Relaxed structures: In(101) on KBr(001) (rock salt structure)

The metal film is strained to fit the substrate, and the learned potential PET-MAD placed it. DFT then relaxed the substrate's upper half and the film's two nearest planes, with the rest of the film rigid.

The strained film alone (64 In atoms), relaxed in r2SCAN+rVV10:
64
Lattice="4.6221 4.6221 0 -18.4884 13.8663 0 0 0 29.3414" pbc="T T F"
In -7.676 11.117 15.648
In -10.88 11.952 15.648
In -2.786 3.877 15.745
In -3.642 7.066 15.683
In -6.822 7.917 15.659
In -11.748 15.148 15.669
In -14.929 16.003 15.704
In 0.381 3.002 15.772
In -5.973 4.747 15.83
In 2.686 5.311 15.768
In -0.477 6.201 15.792
In -9.995 8.801 15.839
In -4.524 10.25 15.83
In -14.048 12.82 15.827
In -17.233 13.693 15.817
In -8.576 14.265 15.835
In -1.52 2.489 18.437
In -2.411 5.673 18.431
In -5.571 6.566 18.431
In -6.466 9.72 18.414
In -9.61 10.618 18.429
In -15.956 12.284 18.443
In -7.299 12.864 18.448
In -10.503 13.751 18.413
In -13.652 14.642 18.44
In -16.823 15.488 18.448
In -14.529 17.789 18.439
In 0.782 4.8 18.454
In -8.723 7.41 18.461
In -0.075 7.977 18.458
In -3.266 8.834 18.452
In -12.758 11.443 18.458
In -0.153 1.19 21.08
In 2.158 3.501 21.08
In -1.02 4.367 21.08
In -4.197 5.234 21.08
In -7.375 6.101 21.08
In 1.291 6.678 21.08
In -1.886 7.545 21.08
In -5.064 8.412 21.08
In -8.242 9.278 21.08
In -11.419 10.145 21.08
In -14.597 11.012 21.08
In -5.931 11.589 21.08
In -9.108 12.456 21.08
In -12.286 13.323 21.08
In -15.464 14.189 21.08
In -13.152 16.5 21.08
In 0.198 3.15 23.78
In -2.98 4.017 23.78
In -6.158 4.883 23.78
In 2.509 5.461 23.78
In -0.669 6.328 23.78
In -3.847 7.195 23.78
In -7.024 8.061 23.78
In -10.202 8.928 23.78
In -4.713 10.372 23.78
In -7.891 11.239 23.78
In -11.069 12.106 23.78
In -14.246 12.972 23.78
In -17.424 13.839 23.78
In -8.758 14.416 23.78
In -11.935 15.283 23.78
In -15.113 16.15 23.78

The substrate's slab alone (21 Br and 21 K atoms), relaxed in r2SCAN+rVV10:
42
Lattice="4.6221 4.6221 0 -18.4884 13.8663 0 0 0 29.3414" pbc="T T F"
Br -2.311 2.307 5.5
K -4.62 4.617 5.517
K 0.002 4.617 5.517
Br -6.933 6.929 5.5
Br -2.311 6.929 5.5
K -9.242 9.239 5.517
K -4.62 9.239 5.517
Br -11.555 11.551 5.5
Br -6.933 11.551 5.5
K -13.865 13.861 5.517
K -9.242 13.861 5.517
Br -16.177 16.173 5.5
Br -11.555 16.173 5.5
K -13.865 18.483 5.517
Br 0 0 8.8
K -2.311 2.311 8.8
K 2.311 2.311 8.8
Br -4.622 4.622 8.8
Br 0 4.622 8.8
K -6.933 6.933 8.8
K -2.311 6.933 8.8
Br -9.244 9.244 8.8
Br -4.622 9.244 8.8
K -11.555 11.555 8.8
K -6.933 11.555 8.8
Br -13.866 13.866 8.8
Br -9.244 13.866 8.8
K -11.555 16.177 8.8
K 0.001 0.001 12.086
Br -2.316 2.309 12.097
Br 2.306 2.309 12.097
K -4.621 4.623 12.086
K 0.001 4.623 12.086
Br -6.938 6.932 12.097
Br -2.316 6.932 12.097
K -9.243 9.245 12.086
K -4.621 9.245 12.086
Br -11.56 11.554 12.097
Br -6.938 11.554 12.097
K -13.865 13.867 12.086
K -9.243 13.867 12.086
Br -11.56 16.176 12.097

The strained film alone (64 In atoms), relaxed in r2SCAN+rVV10:
64
Lattice="4.6221 4.6221 0 -18.4884 13.8663 0 0 0 29.3414" pbc="T T F"
In 0.422 2.968 14.332
In -2.756 3.835 14.332
In -5.934 4.702 14.332
In 2.733 5.279 14.332
In -0.445 6.146 14.332
In -3.622 7.013 14.332
In -6.8 7.879 14.332
In -9.978 8.746 14.332
In -4.489 10.19 14.332
In -7.667 11.057 14.332
In -10.844 11.924 14.332
In -14.022 12.79 14.332
In -17.2 13.657 14.332
In -8.533 14.235 14.332
In -11.711 15.101 14.332
In -14.889 15.968 14.332
In 1.606 1.623 17.013
In -1.572 2.49 17.013
In 3.917 3.934 17.013
In 0.739 4.801 17.013
In -2.438 5.668 17.013
In -5.616 6.534 17.013
In -8.794 7.401 17.013
In -0.127 7.979 17.013
In -3.305 8.845 17.013
In -6.483 9.712 17.013
In -9.66 10.578 17.013
In -12.838 11.445 17.013
In -16.016 12.312 17.013
In -7.349 12.89 17.013
In -10.527 13.756 17.013
In -13.705 14.623 17.013
In -0.295 1.315 19.653
In 2.016 3.626 19.653
In -1.162 4.492 19.653
In -4.339 5.359 19.653
In -7.517 6.226 19.653
In 1.149 6.803 19.653
In -2.028 7.67 19.653
In -5.206 8.537 19.653
In -8.384 9.403 19.653
In -11.561 10.27 19.653
In -14.739 11.137 19.653
In -6.073 11.714 19.653
In -9.25 12.581 19.653
In -12.428 13.448 19.653
In -15.606 14.314 19.653
In -13.295 16.625 19.653
In 0.056 3.275 22.353
In -3.122 4.142 22.353
In -6.3 5.009 22.353
In 2.367 5.586 22.353
In -0.811 6.453 22.353
In -3.989 7.32 22.353
In -7.166 8.186 22.353
In -10.344 9.053 22.353
In -4.855 10.497 22.353
In -8.033 11.364 22.353
In -11.211 12.231 22.353
In -14.388 13.097 22.353
In -17.566 13.964 22.353
In -8.9 14.542 22.353
In -12.077 15.408 22.353
In -15.255 16.275 22.353
